Relaxed point defects in Ga2ZnSe4 (C2)

Each is one defect in a periodic cell, named by the atoms that it adds and removes. Nearby atoms may have rearranged, and its site needn't be the most stable one. Unless it was free, the lattice is the bulk crystal's, which may come from another functional.

One Se vacancy (Ga16Se31Zn8, charge +2), relaxed in r2SCAN+rVV10:
55
Lattice="0 11.0438 0 7.2721 0 9.8177 4.952 5.5219 -9.8509" pbc="T T T"
Se 5.477 9.584 -7.969
Se 5.38 15.141 -7.987
Ga 6.133 5.54 -6.201
Ga 6.144 11.076 -6.205
Se 4.249 6.982 -5.656
Se 4.242 12.481 -5.65
Se 6.79 9.741 -4.26
Se 6.784 15.235 -4.255
Ga 4.891 8.31 -3.701
Ga 4.915 13.761 -3.685
Se 2.953 4.019 -3.068
Se 9.09 6.776 -3.084
Se 9.054 12.302 -3.052
Se 2.955 9.549 -3.041
Se 5.739 6.933 -1.933
Se 5.663 12.374 -1.898
Zn 4.184 5.227 -1.418
Zn 3.657 11.105 -1.257
Zn 9.752 8.239 -1.219
Zn 9.764 13.844 -1.249
Se 1.769 1.488 -0.803
Se 7.888 4.241 -0.773
Se 7.926 9.773 -0.777
Ga 6.138 2.825 -0.009
Ga 6.181 8.358 0.018
Ga 11.685 10.763 0.097
Se 4.342 4.263 0.725
Se 10.451 6.996 0.72
Se 4.401 9.814 0.652
Se 10.417 12.568 0.747
Zn 2.496 2.738 1.101
Zn 8.56 5.549 1.145
Zn 8.49 11.066 1.188
Zn 2.598 8.689 1.598
Se 6.581 6.84 1.872
Se 6.536 12.367 1.869
Se 3.126 1.278 3.016
Se 9.246 4.044 3.006
Se 3.159 6.811 3.008
Se 9.248 9.559 3.01
Ga 7.321 2.747 3.619
Ga 7.33 8.26 3.644
Se 5.428 4.197 4.195
Se 5.443 9.717 4.201
Ga 3.634 2.682 4.899
Ga 9.744 5.459 4.871
Ga 3.66 8.212 4.93
Ga 9.721 10.956 4.897
Se 7.953 6.943 5.636
Se 7.94 12.485 5.598
Ga 6.037 5.523 6.156
Ga 6.082 11.008 6.183
Se 6.838 4.065 7.918
Se 6.826 9.577 7.962
Ga 7.271 0.096 9.784

One Se vacancy (Ga16Se31Zn8, charge -2), relaxed in r2SCAN+rVV10:
55
Lattice="0 11.0438 0 7.2721 0 9.8177 4.952 5.5219 -9.8509" pbc="T T T"
Se 5.465 9.613 -7.998
Se 5.42 15.122 -8.024
Ga 6.127 5.519 -6.237
Ga 6.179 11.04 -6.186
Se 4.295 6.915 -5.586
Se 4.257 12.424 -5.6
Ga 2.534 5.416 -4.977
Ga 8.514 8.241 -4.962
Se 6.756 9.698 -4.272
Se 6.831 15.249 -4.27
Ga 2.624 10.948 -4.16
Ga 4.961 13.783 -3.735
Ga 4.471 8.509 -3.376
Se 3.035 4.027 -3.073
Se 9.032 6.826 -3.072
Se 9.11 12.329 -3.087
Se 5.617 12.32 -1.963
Se 5.737 6.826 -1.885
Zn 3.482 10.98 -1.714
Zn 3.783 5.544 -1.211
Zn 9.76 8.303 -1.207
Zn 9.819 13.795 -1.204
Se 1.757 1.458 -0.763
Se 7.902 4.166 -0.772
Se 1.83 6.957 -0.8
Se 7.943 9.785 -0.63
Ga 6.1 8.352 -0.071
Ga 6.109 13.791 -0.061
Ga 0.043 5.578 -0.02
Ga 12.202 5.603 -0.049
Se 4.227 9.805 0.364
Se 4.365 4.176 0.711
Se 10.411 6.982 0.713
Se 10.493 12.488 0.718
Zn 8.517 5.534 1.141
Zn 2.45 8.339 1.091
Zn 2.468 2.744 1.154
Zn 8.664 11 1.367
Se 6.6 12.329 1.835
Se 6.605 6.934 1.881
Se 3.152 1.25 3.014
Se 9.212 4.013 2.98
Se 3.137 6.844 2.966
Se 9.331 9.685 3.395
Ga 7.259 2.751 3.612
Ga 7.423 8.313 3.668
Se 5.375 4.23 4.165
Se 5.454 9.708 4.194
Ga 3.656 8.204 4.869
Se 7.986 6.91 5.603
Se 7.845 12.6 5.595
Ga 6.049 11.116 6.148
Ga 6.07 5.478 6.154
Se 6.803 4.072 7.942
Se 6.816 9.639 7.898

One Se vacancy (Ga16Se31Zn8, charge -1, atomic moments summing to 0.7 μB), loosely relaxed in r2SCAN+rVV10:
55
Lattice="0 11.0438 0 7.2721 0 9.8177 4.952 5.5219 -9.8509" pbc="T T T"
Se 5.462 9.612 -8.008
Se 5.412 15.137 -7.987
Ga 6.135 5.539 -6.214
Ga 6.174 11.047 -6.212
Se 4.261 6.967 -5.606
Se 4.239 12.398 -5.576
Ga 2.501 5.437 -4.955
Ga 8.548 8.22 -4.957
Se 6.784 9.727 -4.262
Ga 2.684 10.808 -4.276
Se 6.815 15.258 -4.258
Ga 4.947 13.791 -3.72
Ga 4.637 8.507 -3.544
Se 3.022 4.043 -3.069
Se 9.057 6.815 -3.069
Se 9.097 12.328 -3.084
Se 5.609 12.329 -1.952
Se 5.642 6.916 -1.932
Zn 3.515 10.959 -1.66
Zn 3.727 5.552 -1.204
Zn 9.766 8.303 -1.2
Zn 9.793 13.8 -1.201
Se 1.757 1.437 -0.797
Se 7.876 4.184 -0.773
Se 1.803 6.98 -0.784
Se 7.942 9.791 -0.65
Ga 6.099 8.392 -0.052
Ga 0.016 5.592 -0.019
Ga 12.199 5.592 -0.045
Ga 6.1 13.803 -0.038
Se 4.224 9.817 0.41
Se 4.355 4.199 0.707
Se 10.413 6.976 0.716
Se 10.477 12.509 0.73
Zn 2.471 2.744 1.124
Zn 8.514 5.532 1.143
Zn 2.438 8.338 1.117
Zn 8.649 11.022 1.341
Se 6.581 6.922 1.855
Se 6.598 12.332 1.859
Se 3.145 1.264 3.013
Se 9.226 4.029 2.997
Se 3.14 6.842 2.983
Se 9.326 9.634 3.328
Ga 7.315 2.712 3.649
Ga 7.389 8.3 3.649
Se 5.422 4.198 4.187
Se 5.449 9.72 4.191
Ga 3.653 8.216 4.881
Se 7.967 6.937 5.605
Se 7.935 12.504 5.624
Ga 6.067 5.487 6.169
Ga 6.07 11.08 6.167
Se 6.805 4.072 7.946
Se 6.813 9.609 7.922

One Zn vacancy (Ga16Se32Zn7, charge -1, atomic moments summing to 0.6 μB), relaxed in r2SCAN+rVV10:
55
Lattice="0 11.0438 0 7.2721 0 9.8177 4.952 5.5219 -9.8509" pbc="T T T"
Ga 4.971 11.118 -9.778
Se 5.5 9.591 -8.029
Se 5.442 15.174 -7.988
Ga 6.135 10.968 -6.264
Ga 6.236 5.537 -6.212
Se 4.287 6.957 -5.625
Se 4.268 12.464 -5.636
Ga 8.536 8.147 -4.989
Ga 8.565 13.729 -4.964
Ga 2.49 5.46 -4.946
Se 6.785 9.719 -4.229
Se 6.778 15.23 -4.231
Ga 4.9 13.767 -3.663
Ga 4.908 8.261 -3.645
Se 2.983 4.055 -3.075
Se 9.096 6.825 -3.052
Se 9.118 12.369 -3.065
Se 2.975 9.569 -3.041
Se 5.62 6.82 -1.863
Se 5.689 12.339 -1.919
Zn 9.801 8.321 -1.193
Zn 3.675 11.095 -1.185
Zn 9.788 13.87 -1.175
Zn 3.65 5.494 -1.112
Se 7.854 4.244 -0.756
Se 1.78 7.002 -0.752
Se 7.892 9.755 -0.764
Se 1.897 1.598 -0.733
Ga 0.115 0.184 0.023
Ga 6.06 2.84 -0.031
Ga 6.097 8.368 -0.029
Se 3.996 3.831 0.598
Se 10.465 7.01 0.723
Se 4.336 9.769 0.738
Se 10.443 12.541 0.72
Zn 8.581 5.556 1.137
Zn 8.569 11.083 1.146
Zn 2.449 8.31 1.165
Se 6.575 6.844 1.83
Se 6.594 12.384 1.854
Se 3.085 1.344 2.966
Se 9.259 4.045 2.998
Se 3.129 6.787 3.021
Se 9.248 9.553 3.002
Ga 7.323 2.763 3.624
Ga 7.306 8.27 3.619
Se 5.407 4.178 4.2
Se 5.423 9.728 4.204
Ga 9.748 10.96 4.886
Se 7.946 6.96 5.59
Se 7.955 12.483 5.603
Ga 6.061 5.499 6.171
Ga 6.06 11.039 6.191
Se 6.809 4.116 7.957
Se 6.826 9.668 7.985

One Ga vacancy (Ga15Se32Zn8, charge -3), loosely relaxed in r2SCAN+rVV10:
55
Lattice="0 11.0438 0 7.2721 0 9.8177 4.952 5.5219 -9.8509" pbc="T T T"
Se 5.443 9.634 -7.978
Se 5.433 15.129 -8.018
Ga 6.054 5.568 -6.226
Ga 6.215 10.983 -6.116
Se 4.289 12.479 -5.638
Se 4.312 6.949 -5.489
Ga 2.592 5.449 -4.963
Ga 8.452 8.284 -4.953
Ga 8.564 13.728 -4.962
Ga 2.525 10.927 -4.786
Se 6.657 9.624 -4.252
Se 6.787 15.237 -4.266
Ga 4.913 13.774 -3.663
Se 9.058 6.828 -3.093
Se 3.16 9.517 -3.103
Se 9.102 12.329 -3.081
Se 2.99 4.026 -3.043
Se 5.603 6.954 -1.94
Se 5.633 12.366 -1.871
Zn 3.613 10.957 -1.267
Zn 3.804 5.603 -1.225
Zn 9.741 8.3 -1.208
Zn 9.774 13.832 -1.201
Se 7.888 4.236 -0.767
Se 1.799 6.974 -0.767
Se 1.786 1.464 -0.746
Se 7.872 9.748 -0.743
Ga 6.044 8.293 -0.102
Ga 6.089 2.846 -0.035
Ga 0.032 5.599 0.007
Se 4.308 4.218 0.729
Se 10.44 6.997 0.71
Se 10.441 12.496 0.703
Se 4.346 9.782 0.751
Zn 2.469 8.328 1.123
Zn 2.44 2.75 1.191
Zn 8.549 5.55 1.158
Zn 8.559 11.033 1.165
Se 6.591 12.386 1.84
Se 6.603 6.877 1.869
Se 3.132 1.245 3.035
Se 9.245 4.025 3
Se 3.134 6.822 3
Se 9.26 9.6 3.056
Ga 7.316 2.756 3.624
Ga 7.368 8.261 3.643
Se 5.422 4.183 4.205
Se 5.449 9.7 4.223
Se 7.993 6.932 5.602
Se 7.936 12.496 5.584
Ga 6.087 5.507 6.153
Ga 6.048 11.07 6.179
Se 6.785 4.09 7.95
Se 6.795 9.621 7.935
Ga 7.273 0.083 9.809

One Ga vacancy (Ga15Se32Zn8, charge -2, atomic moments summing to 0.6 μB), relaxed in r2SCAN+rVV10:
55
Lattice="0 11.0438 0 7.2721 0 9.8177 4.952 5.5219 -9.8509" pbc="T T T"
Se 5.432 9.635 -7.992
Se 5.427 15.125 -8.01
Ga 6.062 5.567 -6.231
Ga 6.226 10.98 -6.141
Se 4.297 12.462 -5.631
Se 4.329 6.945 -5.446
Ga 2.591 5.445 -4.968
Ga 8.474 8.275 -4.966
Ga 2.566 10.894 -4.807
Se 6.704 9.651 -4.265
Se 6.789 15.231 -4.276
Ga 4.914 13.776 -3.663
Se 9.08 6.835 -3.098
Se 9.091 12.324 -3.076
Se 2.98 4.016 -3.047
Se 3.064 9.481 -3.004
Se 5.493 7.043 -1.967
Se 5.642 12.363 -1.876
Zn 3.738 5.574 -1.216
Zn 9.762 8.298 -1.206
Zn 3.62 11.006 -1.237
Zn 9.76 13.843 -1.219
Se 1.773 1.475 -0.752
Se 7.865 4.256 -0.769
Se 1.788 6.992 -0.768
Se 7.889 9.754 -0.757
Ga 6.078 8.337 -0.054
Ga 0 0.08 0.001
Ga 6.091 2.835 -0.027
Ga 0.018 5.603 -0.001
Se 4.318 4.229 0.724
Se 10.444 6.998 0.722
Se 4.337 9.776 0.743
Se 10.435 12.513 0.692
Zn 2.457 8.322 1.141
Zn 2.437 2.762 1.183
Zn 8.564 5.542 1.169
Zn 8.566 11.038 1.167
Se 6.592 12.375 1.844
Se 6.596 6.857 1.855
Se 3.133 1.25 3.021
Se 9.253 4.015 3
Se 3.143 6.823 3.006
Se 9.275 9.575 3.047
Ga 7.33 2.737 3.632
Ga 7.359 8.264 3.628
Se 5.44 4.175 4.203
Se 5.451 9.71 4.208
Ga 3.629 8.205 4.893
Se 7.984 6.92 5.574
Se 7.975 12.457 5.587
Ga 6.076 5.507 6.153
Ga 6.059 11.058 6.171
Se 6.793 4.094 7.944
Se 6.799 9.622 7.94

One interstitial Se atom (Ga16Se33Zn8, charge -2), relaxed in r2SCAN+rVV10:
57
Lattice="0 11.0438 0 7.2721 0 9.8177 4.952 5.5219 -9.8509" pbc="T T T"
Se 5.275 15.107 -8.076
Se 5.374 9.556 -7.958
Ga 6.035 5.349 -6.221
Ga 6.102 11.022 -6.224
Se 4.193 6.881 -5.724
Se 4.255 12.528 -5.64
Ga 8.362 7.757 -4.914
Se 6.868 15.117 -4.372
Se 6.749 9.584 -4.33
Ga 4.787 8.269 -3.798
Ga 4.972 13.842 -3.679
Se 3.063 9.773 -3.064
Se 3.021 4.024 -3.019
Se 8.946 6.576 -2.891
Se 9.11 12.452 -2.929
Se 5.553 6.876 -2.037
Se 5.676 12.426 -1.889
Zn 9.767 8.355 -1.34
Zn 3.668 11.245 -1.188
Zn 3.695 5.498 -1.117
Zn 9.772 13.917 -1.086
Se 7.965 9.943 -1.015
Se 1.743 1.577 -0.755
Se 7.848 4.253 -0.7
Se 1.806 6.928 -0.617
Ga 6.11 8.57 -0.39
Ga 6.111 2.827 0.035
Ga 12.207 5.677 -0.046
Ga 12.201 11.079 0.004
Se 10.414 7.062 0.632
Se 4.307 9.808 0.613
Se 4.371 4.237 0.842
Se 10.417 12.48 0.761
Zn 8.471 5.673 1.135
Zn 8.541 10.984 1.096
Zn 2.453 2.802 1.217
Zn 2.396 8.413 1.166
Se 6.737 7.31 1.449
Se 6.573 12.29 1.82
Se 2.992 1.065 2.929
Se 2.996 6.814 2.923
Se 9.243 9.56 3.022
Se 9.001 4.157 3.093
Ga 7.136 2.681 3.647
Ga 7.391 8.212 3.873
Se 6.054 6.239 3.993
Se 5.506 9.828 4.196
Se 5.188 3.641 4.565
Ga 4.062 7.938 4.77
Ga 9.717 11.028 4.838
Ga 9.649 5.502 5.003
Se 7.927 12.474 5.613
Se 8.44 7.273 6.067
Ga 6.018 11.032 6.227
Ga 6.315 5.939 6.326
Se 6.827 4.175 7.9
Se 6.818 9.629 7.996

One interstitial Se atom (Ga16Se33Zn8, charge -1, atomic moments summing to 0.7 μB), relaxed in r2SCAN+rVV10:
57
Lattice="0 11.0438 0 7.2721 0 9.8177 4.952 5.5219 -9.8509" pbc="T T T"
Ga 4.956 11.117 -9.809
Se 5.318 15.07 -8.079
Se 5.413 9.602 -7.953
Ga 5.996 5.396 -6.27
Ga 6.177 11.041 -6.212
Se 4.175 6.918 -5.72
Se 4.274 12.5 -5.66
Ga 8.346 7.812 -4.964
Se 6.775 9.603 -4.308
Se 6.733 15.238 -4.286
Ga 4.824 8.26 -3.781
Ga 4.878 13.798 -3.672
Se 3.069 9.724 -3.062
Se 2.968 4.035 -3.013
Se 8.99 6.625 -2.954
Se 9.047 12.482 -2.933
Se 5.588 6.868 -2.019
Se 5.666 12.424 -1.896
Zn 9.788 8.339 -1.318
Zn 3.674 11.209 -1.181
Zn 3.703 5.505 -1.134
Zn 9.755 13.927 -1.081
Se 7.971 9.902 -0.995
Se 1.745 1.551 -0.782
Se 7.849 4.284 -0.712
Se 1.828 6.966 -0.659
Ga 6.132 8.544 -0.34
Ga 6.117 2.843 0.021
Se 10.448 7.052 0.648
Se 4.337 9.801 0.634
Se 4.354 4.234 0.822
Se 10.429 12.498 0.758
Zn 8.57 10.99 1.076
Zn 2.443 2.793 1.176
Zn 8.535 5.636 1.16
Zn 2.464 8.363 1.194
Se 6.667 7.166 1.48
Se 6.594 12.282 1.784
Se 2.979 1.075 2.91
Se 3.134 6.845 3.045
Se 9.192 9.531 2.998
Se 9.123 4.104 3.074
Ga 7.23 2.65 3.591
Ga 7.239 8.231 3.695
Se 6.26 6.012 4.126
Se 5.402 9.805 4.191
Se 5.26 3.616 4.507
Ga 9.735 10.973 4.823
Ga 3.68 8.237 4.938
Ga 9.631 5.508 4.991
Se 7.96 12.448 5.579
Se 8.342 7.321 5.993
Ga 6.046 11.028 6.195
Ga 6.26 6.003 6.452
Se 6.824 4.199 7.917
Se 6.806 9.623 7.978
Ga 7.271 0.125 9.799

One interstitial Zn atom (Ga16Se32Zn9, charge +2), relaxed in r2SCAN+rVV10:
57
Lattice="0 11.0438 0 7.2721 0 9.8177 4.952 5.5219 -9.8509" pbc="T T T"
Ga 4.941 11.152 -9.814
Se 5.404 15.162 -7.976
Se 5.4 9.626 -7.95
Ga 6.152 5.52 -6.198
Ga 6.108 10.99 -6.149
Se 4.275 6.988 -5.62
Se 4.281 12.5 -5.596
Ga 2.496 5.467 -4.904
Ga 8.509 8.166 -4.888
Ga 2.49 10.984 -4.884
Ga 8.621 13.814 -4.832
Se 6.796 9.743 -4.181
Se 6.78 15.281 -4.205
Ga 4.89 8.283 -3.635
Ga 4.91 13.813 -3.619
Se 2.969 4.062 -3.024
Se 9.093 6.816 -3.012
Se 2.983 9.587 -3.004
Se 9.068 12.34 -3.015
Se 5.675 6.864 -1.871
Se 5.667 12.374 -1.872
Zn 3.653 5.641 -1.252
Zn 9.788 8.334 -1.165
Zn 3.675 11.103 -1.157
Zn 9.803 13.852 -1.155
Se 7.902 4.274 -0.771
Se 7.913 9.807 -0.764
Se 1.782 1.506 -0.749
Se 1.761 7.023 -0.75
Ga 6.086 8.46 -0.092
Ga 0.005 0.108 -0.001
Ga 6.222 13.839 -0.014
Se 4.271 4.137 0.606
Se 10.476 7.034 0.748
Se 4.352 9.81 0.781
Se 10.447 12.547 0.768
Zn 8.693 5.488 1.135
Zn 2.413 8.434 1.063
Zn 2.345 2.718 1.241
Zn 8.581 11.074 1.177
Se 6.75 6.963 1.822
Se 6.582 12.375 1.885
Zn 4.888 5.546 2.434
Se 9.3 4.051 3.033
Se 9.273 9.583 3.046
Se 3.158 1.272 3.053
Se 3.004 6.955 3.078
Ga 7.425 2.706 3.628
Ga 7.347 8.351 3.731
Se 5.435 9.768 4.222
Se 5.491 4.126 4.361
Se 7.973 6.989 5.639
Se 7.974 12.508 5.644
Ga 6.081 11.063 6.221
Ga 6.098 5.597 6.303
Se 6.829 4.102 7.994
Se 6.82 9.621 7.966

One interstitial Ga atom (Ga17Se32Zn8, charge +3), loosely relaxed in r2SCAN+rVV10:
57
Lattice="0 11.0438 0 7.2721 0 9.8177 4.952 5.5219 -9.8509" pbc="T T T"
Se 5.385 15.145 -7.973
Se 5.365 9.607 -7.94
Ga 6.133 5.501 -6.194
Ga 6.069 10.951 -6.133
Se 4.265 6.977 -5.611
Se 4.27 12.491 -5.592
Ga 2.493 5.456 -4.88
Ga 8.46 8.144 -4.882
Ga 2.476 10.973 -4.87
Ga 8.627 13.82 -4.79
Se 6.779 9.739 -4.162
Se 6.767 15.271 -4.198
Ga 4.866 8.274 -3.627
Ga 4.901 13.803 -3.61
Se 2.956 4.041 -3.001
Se 9.077 6.817 -3.007
Se 2.962 9.579 -2.984
Se 9.041 12.321 -2.996
Se 5.665 6.847 -1.87
Se 5.645 12.379 -1.843
Zn 3.63 5.657 -1.272
Zn 9.776 8.318 -1.154
Zn 3.652 11.104 -1.146
Zn 9.799 13.848 -1.145
Se 7.891 4.274 -0.774
Se 1.766 1.515 -0.74
Se 1.736 7.011 -0.748
Se 7.897 9.783 -0.746
Ga 6.04 8.467 -0.12
Ga 12.211 5.632 -0.023
Ga 12.189 11.141 0.013
Ga 6.254 13.818 0.007
Se 4.255 4.136 0.631
Se 10.449 7.026 0.77
Se 4.334 9.809 0.799
Se 10.424 12.534 0.778
Zn 2.389 8.452 1.027
Zn 8.711 5.431 1.145
Zn 8.563 11.057 1.19
Zn 2.296 2.689 1.276
Se 6.728 6.936 1.838
Se 6.561 12.356 1.905
Ga 4.874 5.537 2.445
Se 3.147 1.251 3.061
Se 9.308 4.029 3.057
Se 3.01 6.933 3.087
Se 9.252 9.563 3.06
Ga 7.439 2.68 3.628
Ga 7.334 8.349 3.782
Se 5.421 9.765 4.232
Se 5.471 4.137 4.363
Se 7.97 6.98 5.667
Se 7.959 12.503 5.657
Ga 6.064 11.059 6.238
Ga 6.091 5.615 6.347
Se 6.817 4.084 8.002
Se 6.811 9.618 7.978

One interstitial Ga atom (Ga17Se32Zn8, charge +1), loosely relaxed in r2SCAN+rVV10:
57
Lattice="0 11.0438 0 7.2721 0 9.8177 4.952 5.5219 -9.8509" pbc="T T T"
Se 5.406 9.63 -7.978
Se 5.412 15.159 -7.988
Ga 6.149 5.514 -6.194
Ga 6.07 10.992 -6.145
Se 4.257 6.974 -5.651
Se 4.25 12.512 -5.615
Ga 8.585 8.233 -4.937
Ga 2.461 11.03 -4.875
Ga 8.604 13.818 -4.793
Se 6.778 9.728 -4.211
Se 6.77 15.32 -4.176
Ga 4.886 8.283 -3.678
Ga 4.93 13.803 -3.651
Se 2.944 4.017 -3.107
Se 9.076 6.841 -3.046
Se 2.971 9.587 -3.031
Se 9.105 12.333 -3.007
Se 5.647 6.902 -1.888
Se 5.688 12.337 -1.933
Zn 3.611 5.541 -1.351
Zn 9.8 8.323 -1.191
Zn 3.676 11.113 -1.199
Zn 9.807 13.839 -1.161
Se 1.759 1.484 -0.785
Se 7.891 4.246 -0.788
Se 1.741 7.012 -0.784
Se 7.96 9.849 -0.798
Ga 6.155 8.509 -0.067
Ga 12.2 11.141 -0.038
Ga 6.217 13.787 -0.043
Se 4.25 3.989 0.547
Se 10.477 7.016 0.721
Se 4.364 9.868 0.756
Se 10.465 12.549 0.766
Zn 8.677 5.483 1.114
Ga 4.404 6.503 1.059
Zn 2.434 8.418 1.097
Zn 2.324 2.667 1.223
Zn 8.598 11.08 1.182
Se 6.853 7.011 1.845
Se 6.599 12.356 1.879
Se 9.255 4.024 3.003
Se 3.142 1.268 3.059
Se 9.29 9.616 3.069
Se 2.96 6.932 3.197
Ga 7.309 2.77 3.633
Ga 7.387 8.351 3.755
Se 5.413 4.243 4.177
Se 5.436 9.748 4.231
Ga 9.74 5.457 4.853
Se 7.924 12.53 5.627
Se 7.972 6.958 5.652
Ga 6.067 5.516 6.184
Ga 6.055 11.071 6.21
Se 6.804 9.616 7.945
Se 6.819 4.096 7.951
Ga 7.272 0.09 9.797

One interstitial Ga atom (Ga17Se32Zn8, charge +2, atomic moments summing to 0.7 μB), relaxed in r2SCAN+rVV10:
57
Lattice="0 11.0438 0 7.2721 0 9.8177 4.952 5.5219 -9.8509" pbc="T T T"
Ga 4.938 11.148 -9.786
Se 5.379 15.148 -7.96
Se 5.387 9.621 -7.922
Ga 6.123 5.506 -6.183
Ga 6.078 10.989 -6.119
Se 4.254 6.986 -5.62
Se 4.252 12.503 -5.584
Ga 2.472 5.464 -4.913
Ga 2.481 10.976 -4.857
Ga 8.478 8.103 -4.825
Ga 8.602 13.838 -4.797
Se 6.78 9.723 -4.166
Se 6.747 15.3 -4.171
Ga 4.867 8.277 -3.634
Ga 4.89 13.811 -3.61
Se 2.94 4.058 -3.033
Se 2.956 9.564 -2.985
Se 9.049 12.335 -3.001
Se 9.063 6.761 -2.944
Se 5.658 6.875 -1.86
Se 5.656 12.34 -1.892
Zn 3.625 5.651 -1.287
Zn 3.656 11.094 -1.156
Zn 9.787 8.324 -1.148
Zn 9.794 13.835 -1.141
Se 7.879 4.246 -0.764
Se 7.936 9.841 -0.788
Se 1.76 1.485 -0.74
Se 1.75 7.026 -0.731
Ga 6.087 8.519 -0.128
Ga 12.216 5.607 -0.024
Ga 6.221 13.781 -0.021
Se 4.22 4.058 0.509
Se 10.472 7.017 0.762
Se 4.339 9.818 0.788
Se 10.438 12.541 0.788
Zn 8.689 5.467 1.13
Zn 2.4 8.439 1.081
Zn 8.573 11.066 1.193
Zn 2.303 2.682 1.265
Se 6.823 7.06 1.762
Se 6.563 12.347 1.904
Ga 4.919 5.512 2.405
Se 9.263 4.036 3.038
Se 3.134 1.253 3.08
Se 2.955 6.983 3.115
Se 9.268 9.586 3.069
Ga 7.406 2.673 3.657
Ga 7.338 8.366 3.746
Se 5.422 9.777 4.242
Se 5.469 4.034 4.47
Se 7.944 6.972 5.64
Se 7.967 12.488 5.674
Ga 6.08 5.578 6.341
Ga 6.068 11.052 6.254
Se 6.834 4.097 8.028
Se 6.814 9.594 7.981

Se in place of one Ga atom (Ga15Se33Zn8, charge +1), loosely relaxed in r2SCAN+rVV10:
56
Lattice="0 11.0438 0 7.2721 0 9.8177 4.952 5.5219 -9.8509" pbc="T T T"
Se 5.408 9.629 -7.979
Se 5.435 15.024 -7.74
Ga 6.168 11.027 -6.197
Ga 6.189 5.512 -6.082
Se 4.267 6.946 -5.596
Se 4.277 12.478 -5.625
Ga 8.579 8.219 -4.94
Ga 8.577 13.705 -4.945
Se 6.781 9.721 -4.221
Se 6.822 15.224 -4.141
Ga 4.897 8.273 -3.634
Ga 4.906 13.788 -3.642
Se 9.095 6.798 -3.072
Se 2.956 9.568 -3.054
Se 9.062 12.292 -3.072
Se 2.972 4.034 -3.025
Se 5.647 6.842 -1.883
Se 5.635 12.366 -1.871
Zn 9.785 8.349 -1.261
Zn 3.659 5.564 -1.175
Zn 3.677 11.042 -1.202
Zn 9.767 13.797 -1.23
Se 1.789 1.56 -0.774
Se 7.914 4.246 -0.769
Se 7.892 9.755 -0.767
Se 1.773 7.022 -0.747
Se 0.013 0.034 -0.002
Ga 6.12 2.853 -0.016
Ga 6.095 8.37 -0.029
Ga 12.221 11.145 -0.036
Se 4.33 4.239 0.736
Se 10.466 7.066 0.749
Se 4.308 9.764 0.735
Se 10.445 12.54 0.715
Zn 8.563 11.081 1.142
Zn 2.45 2.83 1.241
Zn 8.561 5.519 1.168
Zn 2.456 8.278 1.198
Se 6.6 6.85 1.824
Se 6.579 12.378 1.84
Se 3.135 1.267 3.04
Se 9.268 4.034 3.013
Se 3.16 6.764 3.032
Se 9.247 9.545 2.986
Ga 7.321 2.752 3.607
Ga 7.309 8.266 3.609
Se 5.385 9.698 4.111
Se 5.429 4.195 4.198
Ga 9.731 5.432 4.906
Ga 9.747 10.957 4.869
Se 7.938 6.961 5.59
Se 7.941 12.469 5.573
Ga 6.032 11.019 6.06
Ga 6.057 5.504 6.171
Se 6.789 9.48 7.706
Se 6.825 4.096 7.944

Zn in place of one Se atom (Ga16Se31Zn9, charge +2), loosely relaxed in r2SCAN+rVV10:
56
Lattice="0 11.0438 0 7.2721 0 9.8177 4.952 5.5219 -9.8509" pbc="T T T"
Ga 4.954 5.646 -9.771
Se 5.483 9.839 -8.231
Se 5.358 15.104 -7.946
Ga 6.123 11.005 -6.262
Ga 6.167 5.496 -6.178
Se 4.261 6.941 -5.626
Se 4.227 12.399 -5.565
Ga 2.506 5.398 -4.922
Ga 8.569 8.171 -4.933
Ga 8.596 13.699 -4.921
Se 6.75 9.705 -4.274
Se 6.788 15.205 -4.223
Ga 4.912 8.224 -3.659
Ga 4.923 13.716 -3.636
Se 9.06 12.288 -3.056
Se 2.964 3.991 -3.021
Se 9.123 6.816 -3.024
Se 2.953 9.471 -2.924
Se 5.756 6.873 -1.892
Se 5.664 12.324 -1.846
Zn 1.172 7.753 -1.75
Zn 4.167 5.202 -1.345
Zn 9.844 8.342 -1.152
Zn 3.669 11.104 -1.129
Zn 9.661 13.767 -1.145
Se 7.839 4.233 -0.75
Se 7.916 9.755 -0.755
Se 1.766 1.467 -0.748
Ga 0.181 5.961 -0.254
Ga 6.186 8.335 0.042
Ga 6.138 2.776 0.051
Se 4.346 9.713 0.712
Se 10.479 12.544 0.727
Se 4.359 4.218 0.779
Se 10.435 7.004 0.774
Zn 2.411 2.812 1.161
Zn 8.569 5.517 1.168
Zn 8.64 11.039 1.159
Zn 2.502 8.506 1.497
Se 6.587 6.819 1.902
Se 6.617 12.294 1.89
Se 3.111 1.28 3.011
Se 9.245 4.004 3.034
Se 3.148 6.762 3.033
Se 9.311 9.517 3.045
Ga 7.319 2.704 3.646
Ga 7.337 8.298 3.613
Se 5.409 4.156 4.182
Se 5.433 9.706 4.214
Ga 9.685 10.897 4.947
Se 7.922 6.885 5.599
Se 7.957 12.461 5.654
Ga 5.998 5.417 6.179
Ga 6.061 11.038 6.151
Se 6.851 4.138 7.965
Se 6.699 9.625 8.033
